Relaxed structures from a DFT study of the etch step (*Br)2(*O)2HfBr2 → the surface without it + HfBr4(g) (HfBr4 leaving; once the site has reacted with 4 HBr) on bare amorphous HfO2

They can include metastable forms and reference structures, such as a clean host or a free molecule. Learned potentials proposed many of the starting structures, and made any amorphous part.

A slab (Br2H8Hf28O59), relaxed in r2SCAN+rVV10 with the first 49 atoms held:
97
Lattice="11.0452 0 0 -0.3012 10.8186 0 0 0 25" pbc="T T F"
H 3.936 6.808 6
O 4.147 7.473 6.655
H 0.503 1.544 7.021
H 2.618 3.776 7.005
O 1.034 0.885 7.479
O 1.971 3.436 7.627
H 6.892 8.544 7.691
O 1.544 9.102 7.87
O 9.528 8.735 8.066
Hf 3.057 7.979 8.209
H 4.377 10.627 8.22
O 2.018 6.307 8.3
O 4.565 9.685 8.312
O 6.901 8.257 8.61
Hf -0.088 9.996 8.559
O 10.165 4.413 8.75
Hf 2.333 1.742 8.914
O 4.261 1.958 8.916
Hf 1.026 4.792 8.981
H 6.879 6.044 8.958
O 9.872 0.572 9.287
O 6.962 5.309 9.578
O 7.571 2.533 9.751
Hf 8.725 8.243 9.782
O 1.72 0.124 9.932
Hf 5.617 9.168 10.042
O 1.548 3.061 10.13
Hf 8.717 4.309 10.109
O 3.958 7.954 10.117
Hf 5.618 2.347 10.356
O 9.403 6.454 10.389
O 10.53 9.066 10.431
O 5.564 0.263 10.567
Hf 8.797 1.012 10.78
O 7.66 9.826 10.836
O 0.983 5.385 10.872
O 5.046 4.194 10.951
O 6.887 7.56 10.973
O 9.74 2.813 11.216
Hf 6.206 5.764 11.69
O 1.466 8.172 11.661
Hf 0.733 10.249 11.7
Hf -0.152 6.857 11.828
Hf 0.517 3.438 11.92
O 7.726 4.499 11.956
O 4.279 2.079 12.061
O 6.846 1.814 12.203
Hf 3.387 7.977 12.179
O 5.192 9.052 12.168
O 9.968 0.172 12.262
O 4.156 6.133 12.345
O 1.019 1.498 12.405
O 2.842 10.182 12.532
Hf 5.157 0.305 12.646
O 10.332 5.076 12.632
Hf 3.989 3.976 12.722
O 9.415 8.076 12.756
Hf 7.343 8.703 12.763
O 2.004 4.142 13.141
O 6.788 6.853 13.442
Hf 7.445 3.116 13.638
O 5.744 4.379 13.635
O 6.629 10.438 13.603
O 0.455 9.878 13.737
Hf 10.703 0.993 14.009
O 0.444 6.889 14.034
O 10.921 3.102 14.149
O 2.934 8.132 14.284
O 8.749 1.634 14.373
O 4.414 0.416 14.512
O 3.705 3.111 14.604
O 8.415 4.678 14.647
Hf 10.346 5.148 14.605
Hf 10.119 8.552 14.692
O 8.031 8.721 14.8
Hf 2.354 10.169 14.789
Hf 1.805 3.15 14.957
O 1.485 1.18 15.131
O 6.298 2.36 15.162
Hf 7.46 6.516 15.324
Hf 7.647 10.787 15.285
O 9.681 10.454 15.45
O 3.793 5.67 15.535
Hf 2.026 6.791 15.517
O 9.488 6.78 15.646
O 1.072 4.899 15.723
Hf 5.181 3.926 15.842
H 4.433 6.396 15.78
O 0.91 8.665 15.948
Hf 4.935 0.853 16.42
O 6.527 5.211 16.423
Br 5.603 8.064 16.469
O 3.094 10.436 16.615
O 6.764 0.202 16.789
H 0.947 8.84 16.901
O 4.481 2.632 17.149
Br 2.183 6.968 18.065

A slab (Br2H8Hf28O59), relaxed in r2SCAN+rVV10 with the first 49 atoms held:
97
Lattice="11.0452 0 0 -0.3012 10.8186 0 0 0 25" pbc="T T F"
H 3.936 6.808 6
O 4.147 7.473 6.655
H 0.503 1.544 7.021
H 2.618 3.776 7.005
O 1.034 0.885 7.479
O 1.971 3.436 7.627
H 6.892 8.544 7.691
O 1.544 9.102 7.87
O 9.528 8.735 8.066
Hf 3.057 7.979 8.209
H 4.377 10.627 8.22
O 2.018 6.307 8.3
O 4.565 9.685 8.312
O 6.901 8.257 8.61
Hf -0.088 9.996 8.559
O 10.165 4.413 8.75
Hf 2.333 1.742 8.914
O 4.261 1.958 8.916
Hf 1.026 4.792 8.981
H 6.879 6.044 8.958
O 9.872 0.572 9.287
O 6.962 5.309 9.578
O 7.571 2.533 9.751
Hf 8.725 8.243 9.782
O 1.72 0.124 9.932
Hf 5.617 9.168 10.042
O 1.548 3.061 10.13
Hf 8.717 4.309 10.109
O 3.958 7.954 10.117
Hf 5.618 2.347 10.356
O 9.403 6.454 10.389
O 10.53 9.066 10.431
O 5.564 0.263 10.567
Hf 8.797 1.012 10.78
O 7.66 9.826 10.836
O 0.983 5.385 10.872
O 5.046 4.194 10.951
O 6.887 7.56 10.973
O 9.74 2.813 11.216
Hf 6.206 5.764 11.69
O 1.466 8.172 11.661
Hf 0.733 10.249 11.7
Hf -0.152 6.857 11.828
Hf 0.517 3.438 11.92
O 7.726 4.499 11.956
O 4.279 2.079 12.061
O 6.846 1.814 12.203
Hf 3.387 7.977 12.179
O 5.192 9.052 12.168
O 10.02 0.21 12.249
O 1.037 1.532 12.398
O 4.204 6.14 12.376
O 2.827 10.136 12.585
Hf 5.149 0.311 12.671
O 10.361 5.076 12.664
Hf 4.023 3.945 12.752
O 9.37 8.122 12.764
Hf 7.341 8.701 12.777
O 2.054 4.169 13.182
O 6.815 6.82 13.425
O 6.659 10.476 13.545
Hf 7.502 3.108 13.601
O 5.772 4.327 13.708
O 0.434 9.906 13.768
O 0.35 7.036 13.892
Hf 10.799 1.069 14.04
H 1.317 7.416 13.975
O 8.863 1.731 14.287
O 0.007 3.18 14.304
O 2.682 7.872 14.254
O 3.804 2.836 14.49
O 4.445 0.181 14.577
Hf 10.386 5.197 14.642
O 8.444 4.674 14.661
Hf 10.036 8.609 14.734
O 7.936 8.758 14.854
Hf 2.261 10.158 14.853
O 1.601 1.246 15.132
O 6.457 2.144 15.137
Hf 1.997 3.341 15.062
Hf 7.913 0.114 15.231
Hf 7.413 6.414 15.299
O 9.637 10.528 15.434
O 9.432 6.803 15.612
Hf 5.229 3.715 15.832
O 3.512 4.938 15.756
O 1.05 5.166 15.771
Hf 2.547 6.63 15.947
O 0.861 8.574 15.98
Br 5.132 7.816 16.152
O 6.502 5.105 16.414
Hf 4.915 0.596 16.485
O 2.996 10.297 16.69
O 6.448 10.754 16.774
H 0.833 8.801 16.92
O 4.56 2.405 17.145
Br 2.316 6.975 18.422

A slab (Br2H8Hf28O59), relaxed in r2SCAN+rVV10 with the first 49 atoms held:
97
Lattice="11.0452 0 0 -0.3012 10.8186 0 0 0 25" pbc="T T F"
H 3.936 6.808 6
O 4.147 7.473 6.655
H 0.503 1.544 7.021
H 2.618 3.776 7.005
O 1.034 0.885 7.479
O 1.971 3.436 7.627
H 6.892 8.544 7.691
O 1.544 9.102 7.87
O 9.528 8.735 8.066
Hf 3.057 7.979 8.209
H 4.377 10.627 8.22
O 2.018 6.307 8.3
O 4.565 9.685 8.312
O 6.901 8.257 8.61
Hf -0.088 9.996 8.559
O 10.165 4.413 8.75
Hf 2.333 1.742 8.914
O 4.261 1.958 8.916
Hf 1.026 4.792 8.981
H 6.879 6.044 8.958
O 9.872 0.572 9.287
O 6.962 5.309 9.578
O 7.571 2.533 9.751
Hf 8.725 8.243 9.782
O 1.72 0.124 9.932
Hf 5.617 9.168 10.042
O 1.548 3.061 10.13
Hf 8.717 4.309 10.109
O 3.958 7.954 10.117
Hf 5.618 2.347 10.356
O 9.403 6.454 10.389
O 10.53 9.066 10.431
O 5.564 0.263 10.567
Hf 8.797 1.012 10.78
O 7.66 9.826 10.836
O 0.983 5.385 10.872
O 5.046 4.194 10.951
O 6.887 7.56 10.973
O 9.74 2.813 11.216
Hf 6.206 5.764 11.69
O 1.466 8.172 11.661
Hf 0.733 10.249 11.7
Hf -0.152 6.857 11.828
Hf 0.517 3.438 11.92
O 7.726 4.499 11.956
O 4.279 2.079 12.061
O 6.846 1.814 12.203
Hf 3.387 7.977 12.179
O 5.192 9.052 12.168
O 9.941 0.175 12.286
O 0.992 1.491 12.369
O 4.146 6.145 12.357
O 2.825 10.224 12.498
Hf 5.145 0.301 12.635
Hf 3.971 3.953 12.717
O 10.354 5.122 12.687
O 9.481 8.055 12.847
Hf 7.362 8.713 12.77
O 2 4.156 13.153
O 6.804 6.864 13.426
O 5.702 4.417 13.644
O 6.662 10.443 13.578
Hf 7.391 3.108 13.668
O 0.454 9.884 13.751
Hf 10.72 1.031 14.012
O -0.074 3.133 14.133
O 2.978 8.227 14.231
O 0.579 6.771 14.28
O 8.75 1.672 14.398
O 4.479 0.325 14.516
O 3.743 2.884 14.484
O 8.353 4.704 14.644
Hf 10.273 5.117 14.678
Hf 10.148 8.555 14.775
Hf 2.339 10.266 14.8
O 8.007 8.721 14.853
Hf 1.892 3.249 14.997
O 1.523 1.252 15.084
O 6.247 2.398 15.185
Hf 7.381 6.526 15.326
Hf 7.649 10.797 15.277
O 3.172 5.132 15.48
Hf 2.262 6.903 15.487
O 9.687 10.463 15.456
O 9.43 6.779 15.67
Hf 5.016 3.999 15.799
O 0.999 8.763 15.98
O 0.578 4.462 16.19
Br 5.241 7.949 16.262
Hf 4.939 0.924 16.391
O 6.427 5.218 16.396
O 3.061 10.556 16.629
O 6.733 0.162 16.761
H 1.032 8.969 16.925
H 0.829 4.97 16.991
O 4.399 2.693 17.122
Br 1.889 6.696 18.068

A slab (Br3H9Hf28O59), relaxed in r2SCAN+rVV10 with the first 49 atoms held:
99
Lattice="11.0452 0 0 -0.3012 10.8186 0 0 0 25" pbc="T T F"
H 3.936 6.808 6
O 4.147 7.473 6.655
H 0.503 1.544 7.021
H 2.618 3.776 7.005
O 1.034 0.885 7.479
O 1.971 3.436 7.627
H 6.892 8.544 7.691
O 1.544 9.102 7.87
O 9.528 8.735 8.066
Hf 3.057 7.979 8.209
H 4.377 10.627 8.22
O 2.018 6.307 8.3
O 4.565 9.685 8.312
O 6.901 8.257 8.61
Hf -0.088 9.996 8.559
O 10.165 4.413 8.75
Hf 2.333 1.742 8.914
O 4.261 1.958 8.916
Hf 1.026 4.792 8.981
H 6.879 6.044 8.958
O 9.872 0.572 9.287
O 6.962 5.309 9.578
O 7.571 2.533 9.751
Hf 8.725 8.243 9.782
O 1.72 0.124 9.932
Hf 5.617 9.168 10.042
O 1.548 3.061 10.13
Hf 8.717 4.309 10.109
O 3.958 7.954 10.117
Hf 5.618 2.347 10.356
O 9.403 6.454 10.389
O 10.53 9.066 10.431
O 5.564 0.263 10.567
Hf 8.797 1.012 10.78
O 7.66 9.826 10.836
O 0.983 5.385 10.872
O 5.046 4.194 10.951
O 6.887 7.56 10.973
O 9.74 2.813 11.216
Hf 6.206 5.764 11.69
O 1.466 8.172 11.661
Hf 0.733 10.249 11.7
Hf -0.152 6.857 11.828
Hf 0.517 3.438 11.92
O 7.726 4.499 11.956
O 4.279 2.079 12.061
O 6.846 1.814 12.203
Hf 3.387 7.977 12.179
O 5.192 9.052 12.168
O 9.9 0.168 12.303
O 0.97 1.469 12.347
O 4.133 6.144 12.335
O 2.814 10.24 12.531
Hf 5.207 0.309 12.645
Hf 3.981 3.943 12.711
O 10.342 5.106 12.67
Hf 7.367 8.729 12.748
O 9.504 8.059 12.789
O 2.012 4.122 13.154
O 6.769 6.919 13.472
O 5.701 4.461 13.598
Hf 7.423 3.147 13.689
O 0.473 9.891 13.717
O 6.635 10.42 13.677
Hf 10.669 1.026 14.006
O 10.942 3.1 14.067
O 0.592 6.808 14.229
O 2.98 8.24 14.237
O 4.454 0.36 14.503
O 8.676 1.615 14.473
O 3.774 2.914 14.564
O 8.352 4.742 14.716
Hf 10.303 5.122 14.658
Hf 10.202 8.546 14.731
O 8.083 8.71 14.703
Hf 2.332 10.262 14.676
O 1.536 1.234 15.039
Hf 1.865 3.227 14.98
O 6.24 2.654 15.229
Hf 7.526 6.662 15.371
O 9.736 10.45 15.443
Hf 7.677 10.668 15.404
O 3.06 5.178 15.498
O 9.558 6.781 15.607
Hf 2.236 6.983 15.625
Hf 4.953 4.277 15.787
O 1.042 8.9 15.952
Hf 4.981 1.298 16.241
O 0.489 4.288 16.16
O 6.23 5.635 16.343
O 6.618 0.388 16.695
O 3.039 10.816 16.696
H 0.924 9.098 16.891
H 0.667 4.853 16.957
Br 4.151 7.919 17.121
O 4.458 2.979 17.159
H 3.261 10.042 17.245
Br 7.676 8.443 17.507
Br 1.008 6.608 17.985

A slab (Br3H9Hf28O59), relaxed in r2SCAN+rVV10 with the first 49 atoms held:
99
Lattice="11.0452 0 0 -0.3012 10.8186 0 0 0 25" pbc="T T F"
H 3.936 6.808 6
O 4.147 7.473 6.655
H 0.503 1.544 7.021
H 2.618 3.776 7.005
O 1.034 0.885 7.479
O 1.971 3.436 7.627
H 6.892 8.544 7.691
O 1.544 9.102 7.87
O 9.528 8.735 8.066
Hf 3.057 7.979 8.209
H 4.377 10.627 8.22
O 2.018 6.307 8.3
O 4.565 9.685 8.312
O 6.901 8.257 8.61
Hf -0.088 9.996 8.559
O 10.165 4.413 8.75
Hf 2.333 1.742 8.914
O 4.261 1.958 8.916
Hf 1.026 4.792 8.981
H 6.879 6.044 8.958
O 9.872 0.572 9.287
O 6.962 5.309 9.578
O 7.571 2.533 9.751
Hf 8.725 8.243 9.782
O 1.72 0.124 9.932
Hf 5.617 9.168 10.042
O 1.548 3.061 10.13
Hf 8.717 4.309 10.109
O 3.958 7.954 10.117
Hf 5.618 2.347 10.356
O 9.403 6.454 10.389
O 10.53 9.066 10.431
O 5.564 0.263 10.567
Hf 8.797 1.012 10.78
O 7.66 9.826 10.836
O 0.983 5.385 10.872
O 5.046 4.194 10.951
O 6.887 7.56 10.973
O 9.74 2.813 11.216
Hf 6.206 5.764 11.69
O 1.466 8.172 11.661
Hf 0.733 10.249 11.7
Hf -0.152 6.857 11.828
Hf 0.517 3.438 11.92
O 7.726 4.499 11.956
O 4.279 2.079 12.061
O 6.846 1.814 12.203
Hf 3.387 7.977 12.179
O 5.192 9.052 12.168
O 9.965 0.173 12.263
O 1.041 1.467 12.384
O 4.154 6.145 12.352
Hf 5.218 0.313 12.646
O 10.31 5.035 12.586
O 2.843 10.192 12.553
Hf 3.991 3.968 12.733
O 9.41 8.142 12.733
Hf 7.379 8.7 12.749
O 2.014 4.15 13.171
O 6.839 6.851 13.406
Hf 7.445 3.15 13.64
O 5.732 4.451 13.647
O 6.681 10.432 13.61
O 0.49 9.881 13.721
O 0.323 6.893 13.911
Hf 10.705 1.005 13.981
O 10.948 3.081 14.041
O 8.736 1.633 14.382
O 3.029 8.234 14.387
O 4.448 0.443 14.498
O 3.745 3.099 14.639
O 8.445 4.718 14.608
Hf 10.392 5.18 14.58
Hf 10.215 8.483 14.675
Hf 2.359 10.215 14.656
O 8.091 8.681 14.828
Hf 1.818 3.122 14.949
O 1.511 1.182 15.097
O 6.273 2.503 15.164
Hf 7.54 6.515 15.268
Hf 7.738 10.741 15.28
O 9.754 10.442 15.433
O 9.537 6.766 15.669
Hf 5.069 4.202 15.886
O 3.506 5.559 15.906
O 0.646 4.365 16.041
O 1.137 8.803 15.987
Br 5.536 8.197 16.122
Hf 5.144 1.168 16.29
Hf 2.964 7.366 16.27
O 6.542 5.353 16.443
O 3.192 10.668 16.614
O 6.841 0.314 16.754
H 0.839 4.982 16.822
H 0.88 9.083 16.878
O 4.624 2.821 17.211
H 3.063 10.191 17.459
Br 1.041 6.471 17.993
Br 3.503 8.454 18.675

A slab (Br3H9Hf28O59), relaxed in r2SCAN+rVV10 with the first 49 atoms held:
99
Lattice="11.0452 0 0 -0.3012 10.8186 0 0 0 27.5" pbc="T T F"
H 3.936 6.808 6
O 4.147 7.473 6.655
H 0.503 1.544 7.021
H 2.618 3.776 7.005
O 1.034 0.885 7.479
O 1.971 3.436 7.627
H 6.892 8.544 7.691
O 1.544 9.102 7.869
O 9.528 8.735 8.066
Hf 3.057 7.979 8.209
H 4.377 10.627 8.22
O 2.018 6.307 8.3
O 4.565 9.685 8.312
O 6.901 8.257 8.61
Hf -0.088 9.996 8.559
O 10.165 4.413 8.75
Hf 2.333 1.742 8.914
O 4.261 1.958 8.916
Hf 1.026 4.792 8.981
H 6.879 6.044 8.958
O 9.872 0.572 9.287
O 6.962 5.309 9.578
O 7.571 2.533 9.751
Hf 8.725 8.243 9.782
O 1.72 0.124 9.932
Hf 5.617 9.168 10.042
O 1.548 3.061 10.13
Hf 8.717 4.309 10.109
O 3.958 7.954 10.117
Hf 5.618 2.347 10.356
O 9.403 6.454 10.389
O 10.53 9.066 10.431
O 5.564 0.263 10.567
Hf 8.797 1.012 10.78
O 7.66 9.826 10.836
O 0.983 5.385 10.872
O 5.046 4.194 10.951
O 6.887 7.56 10.973
O 9.74 2.813 11.215
Hf 6.206 5.764 11.69
O 1.466 8.172 11.661
Hf 0.733 10.249 11.7
Hf -0.152 6.857 11.828
Hf 0.517 3.438 11.92
O 7.726 4.499 11.956
O 4.279 2.079 12.061
O 6.846 1.814 12.203
Hf 3.387 7.977 12.179
O 5.192 9.052 12.168
O 9.964 0.174 12.263
O 1.041 1.467 12.383
O 4.153 6.145 12.352
Hf 5.218 0.313 12.646
O 10.31 5.035 12.586
O 2.843 10.192 12.553
Hf 3.991 3.969 12.733
O 9.41 8.142 12.733
Hf 7.379 8.7 12.749
O 2.014 4.15 13.171
O 6.838 6.851 13.406
Hf 7.445 3.15 13.64
O 5.732 4.45 13.646
O 6.681 10.432 13.61
O 0.49 9.881 13.721
O 0.323 6.892 13.911
Hf 10.705 1.005 13.981
O 10.948 3.081 14.042
O 8.736 1.633 14.382
O 3.029 8.234 14.387
O 4.448 0.443 14.498
O 3.746 3.099 14.639
O 8.444 4.718 14.608
Hf 10.392 5.18 14.58
Hf 10.215 8.483 14.675
Hf 2.359 10.215 14.656
O 8.091 8.681 14.828
Hf 1.818 3.123 14.949
O 1.511 1.182 15.097
O 6.273 2.503 15.165
Hf 7.54 6.515 15.268
Hf 7.738 10.742 15.28
O 9.753 10.442 15.433
O 9.537 6.766 15.669
Hf 5.069 4.202 15.886
O 3.506 5.559 15.905
O 0.645 4.365 16.042
O 1.138 8.804 15.987
Br 5.536 8.198 16.125
Hf 5.144 1.168 16.29
Hf 2.965 7.366 16.269
O 6.542 5.354 16.443
O 3.192 10.667 16.614
O 6.842 0.314 16.754
H 0.839 4.983 16.822
H 0.881 9.082 16.878
O 4.623 2.821 17.211
H 3.064 10.189 17.459
Br 1.04 6.471 17.992
Br 3.502 8.453 18.675

A slab (Br4H10Hf28O59), relaxed in r2SCAN+rVV10 with the first 49 atoms held:
101
Lattice="11.0452 0 0 -0.3012 10.8186 0 0 0 27.5" pbc="T T F"
H 3.936 6.808 6
O 4.147 7.473 6.655
H 0.503 1.544 7.021
H 2.618 3.776 7.005
O 1.034 0.885 7.479
O 1.971 3.436 7.627
H 6.892 8.544 7.691
O 1.544 9.102 7.869
O 9.528 8.735 8.066
Hf 3.057 7.979 8.209
H 4.377 10.627 8.22
O 2.018 6.307 8.3
O 4.565 9.685 8.312
O 6.901 8.257 8.61
Hf -0.088 9.996 8.559
O 10.165 4.413 8.75
Hf 2.333 1.742 8.914
O 4.261 1.958 8.916
Hf 1.026 4.792 8.981
H 6.879 6.044 8.958
O 9.872 0.572 9.287
O 6.962 5.309 9.578
O 7.571 2.533 9.751
Hf 8.725 8.243 9.782
O 1.72 0.124 9.932
Hf 5.617 9.168 10.042
O 1.548 3.061 10.13
Hf 8.717 4.309 10.109
O 3.958 7.954 10.117
Hf 5.618 2.347 10.356
O 9.403 6.454 10.389
O 10.53 9.066 10.431
O 5.564 0.263 10.567
Hf 8.797 1.012 10.78
O 7.66 9.826 10.836
O 0.983 5.385 10.872
O 5.046 4.194 10.951
O 6.887 7.56 10.973
O 9.74 2.813 11.215
Hf 6.206 5.764 11.69
O 1.466 8.172 11.661
Hf 0.733 10.249 11.7
Hf -0.152 6.857 11.828
Hf 0.517 3.438 11.92
O 7.726 4.499 11.956
O 4.279 2.079 12.061
O 6.846 1.814 12.203
Hf 3.387 7.977 12.179
O 5.192 9.052 12.168
O 10.041 0.218 12.212
O 1.072 1.527 12.389
O 4.21 6.137 12.395
O 10.292 5.014 12.613
O 2.842 10.2 12.595
Hf 5.134 0.3 12.686
Hf 3.991 3.949 12.72
O 9.355 8.152 12.703
Hf 7.343 8.658 12.784
O 2.048 4.187 13.25
Hf 7.562 3.143 13.533
O 6.827 6.782 13.462
O 6.651 10.446 13.545
O 5.746 4.188 13.693
O 0.434 9.919 13.714
O 0.262 6.927 13.894
Hf 10.796 1.071 13.989
O 8.897 1.766 14.201
O 0.018 3.161 14.228
H 1.826 7.526 14.246
O 2.632 8.093 14.152
O 3.763 2.801 14.472
Hf 10.347 5.211 14.61
O 4.43 0.088 14.693
Hf 10.056 8.55 14.688
O 8.369 4.716 14.767
O 7.94 8.689 14.846
Hf 2.17 10.083 14.796
O 6.592 2.001 15.091
Hf 1.938 3.241 15.105
Hf 7.949 0.151 15.174
O 1.585 1.213 15.169
O 9.616 10.531 15.312
Hf 7.444 6.521 15.432
O 9.47 6.802 15.636
Hf 5.22 3.344 15.716
Br 5.011 7.949 15.788
O 0.722 8.909 15.92
O 0.743 4.713 16.076
O 6.047 5.125 16.27
O 3.466 4.522 16.365
Hf 5.03 0.235 16.577
H 0.996 8.333 16.649
H 1.139 5.342 16.702
O 6.604 10.654 16.795
O 2.945 10.087 16.864
O 4.705 2.032 17.11
Hf 4.488 5.853 17.364
H 2.66 9.364 17.446
Br 7.326 7.125 18.074
Br 2.304 7.13 18.192
Br 4.825 4.669 19.52

A slab (H10Hf27O59), relaxed in r2SCAN+rVV10 with the first 49 atoms held:
96
Lattice="11.0452 0 0 -0.3012 10.8186 0 0 0 27.5" pbc="T T F"
H 3.936 6.808 6
O 4.147 7.473 6.655
H 0.503 1.544 7.021
H 2.618 3.776 7.005
O 1.034 0.885 7.479
O 1.971 3.436 7.627
H 6.892 8.544 7.691
O 1.544 9.102 7.869
O 9.528 8.735 8.066
Hf 3.057 7.979 8.209
H 4.377 10.627 8.22
O 2.018 6.307 8.3
O 4.565 9.685 8.312
O 6.901 8.257 8.61
Hf -0.088 9.996 8.559
O 10.165 4.413 8.75
Hf 2.333 1.742 8.914
O 4.261 1.958 8.916
Hf 1.026 4.792 8.981
H 6.879 6.044 8.958
O 9.872 0.572 9.287
O 6.962 5.309 9.578
O 7.571 2.533 9.751
Hf 8.725 8.243 9.782
O 1.72 0.124 9.932
Hf 5.617 9.168 10.042
O 1.548 3.061 10.13
Hf 8.717 4.309 10.109
O 3.958 7.954 10.117
Hf 5.618 2.347 10.356
O 9.403 6.454 10.389
O 10.53 9.066 10.431
O 5.564 0.263 10.567
Hf 8.797 1.012 10.78
O 7.66 9.826 10.836
O 0.983 5.385 10.872
O 5.046 4.194 10.951
O 6.887 7.56 10.973
O 9.74 2.813 11.215
Hf 6.206 5.764 11.69
O 1.466 8.172 11.661
Hf 0.733 10.249 11.7
Hf -0.152 6.857 11.828
Hf 0.517 3.438 11.92
O 7.726 4.499 11.956
O 4.279 2.079 12.061
O 6.846 1.814 12.203
Hf 3.387 7.977 12.179
O 5.192 9.052 12.168
O 10.002 0.209 12.244
O 1.053 1.499 12.374
O 4.186 6.131 12.392
O 10.3 5.028 12.591
O 2.817 10.176 12.573
Hf 5.159 0.301 12.669
Hf 7.36 8.706 12.748
Hf 4.037 3.921 12.764
O 9.356 8.155 12.752
O 2.094 4.146 13.189
O 6.747 6.858 13.41
O 6.695 10.461 13.52
Hf 7.473 3.115 13.606
O 0.462 9.912 13.737
O 5.744 4.35 13.787
O 0.254 6.923 13.902
Hf 10.784 1.071 13.993
O 0.004 3.17 14.131
O 8.871 1.778 14.287
O 3.079 8.216 14.286
O 4.454 0.147 14.566
O 3.874 2.848 14.625
Hf 10.366 5.221 14.594
O 8.386 4.749 14.685
Hf 10.122 8.544 14.714
H 2.884 7.438 14.823
Hf 2.26 10.179 14.775
O 7.903 8.667 14.884
O 6.488 1.981 15.023
Hf 1.943 3.286 15.046
O 1.575 1.237 15.135
Hf 7.919 0.139 15.191
Hf 7.502 6.533 15.22
O 9.606 10.506 15.337
O 9.509 6.816 15.714
Hf 4.901 4.212 15.903
O 0.874 8.941 15.948
O 3.067 4.78 16.037
O 0.558 4.547 16.14
Hf 5.141 1.057 16.266
O 6.113 5.789 16.319
H 1.131 5.137 16.651
O 6.402 10.803 16.735
H 1.109 8.473 16.753
O 3.118 10.638 16.751
O 4.94 2.768 17.221
H 2.531 10.713 17.506

A slab (H10Hf27O59), relaxed in r2SCAN+rVV10 with the first 49 atoms held:
96
Lattice="11.0452 0 0 -0.3012 10.8186 0 0 0 27.5" pbc="T T F"
H 3.936 6.808 6
O 4.146 7.474 6.655
H 0.503 1.544 7.021
H 2.618 3.776 7.006
O 1.034 0.885 7.479
O 1.971 3.436 7.627
H 6.892 8.544 7.691
O 1.544 9.102 7.87
O 9.528 8.735 8.066
Hf 3.057 7.979 8.209
H 4.377 10.627 8.22
O 2.018 6.307 8.3
O 4.565 9.685 8.312
O 6.901 8.256 8.61
Hf -0.088 9.996 8.558
O 10.165 4.413 8.75
Hf 2.333 1.742 8.914
O 4.261 1.958 8.916
Hf 1.026 4.792 8.981
H 6.879 6.044 8.958
O 9.872 0.572 9.287
O 6.962 5.309 9.578
O 7.57 2.533 9.751
Hf 8.725 8.243 9.782
O 1.72 0.124 9.932
Hf 5.617 9.168 10.042
O 1.548 3.061 10.13
Hf 8.717 4.309 10.109
O 3.958 7.954 10.117
Hf 5.618 2.347 10.356
O 9.403 6.454 10.39
O 10.53 9.066 10.431
O 5.564 0.263 10.567
Hf 8.797 1.012 10.78
O 7.66 9.826 10.836
O 0.983 5.385 10.872
O 5.046 4.194 10.951
O 6.887 7.56 10.973
O 9.74 2.813 11.216
Hf 6.206 5.764 11.69
O 1.466 8.172 11.661
Hf 0.732 10.249 11.7
Hf -0.152 6.857 11.828
Hf 0.517 3.438 11.92
O 7.726 4.499 11.956
O 4.279 2.08 12.061
O 6.846 1.814 12.203
Hf 3.387 7.977 12.179
O 5.192 9.052 12.168
O 9.97 0.193 12.263
O 1.043 1.467 12.36
O 4.169 6.141 12.38
O 10.334 5.044 12.61
O 2.836 10.193 12.588
Hf 5.153 0.298 12.652
Hf 7.363 8.714 12.74
Hf 4.005 3.94 12.752
O 9.36 8.154 12.762
O 2.052 4.162 13.176
O 6.76 6.878 13.414
Hf 7.497 3.132 13.604
O 6.67 10.453 13.574
O 5.769 4.408 13.678
O 0.487 9.913 13.731
O 0.307 6.954 13.897
Hf 10.761 1.051 13.986
O -0.054 3.1 14.05
O 3.135 8.261 14.291
O 8.772 1.669 14.356
O 4.467 0.281 14.57
O 3.827 2.975 14.606
O 8.428 4.724 14.686
Hf 10.455 5.228 14.652
Hf 10.195 8.509 14.71
H 2.909 7.481 14.81
Hf 2.279 10.22 14.763
O 7.939 8.659 14.898
Hf 1.855 3.298 15.034
O 1.559 1.237 15.133
O 6.356 2.402 15.182
Hf 7.559 6.488 15.196
Hf 7.712 10.777 15.232
O 9.691 10.457 15.384
O 9.535 6.816 15.719
Hf 5.134 4.076 15.832
O 3.222 4.902 15.919
O 0.941 8.943 15.94
O 0.675 4.58 15.999
Hf 5.149 1.083 16.299
O 6.206 5.707 16.326
H 2.76 5.451 16.558
O 6.768 0.088 16.735
H 1.198 8.436 16.713
O 3.168 10.627 16.752
O 4.794 2.758 17.26
H 2.58 10.678 17.51
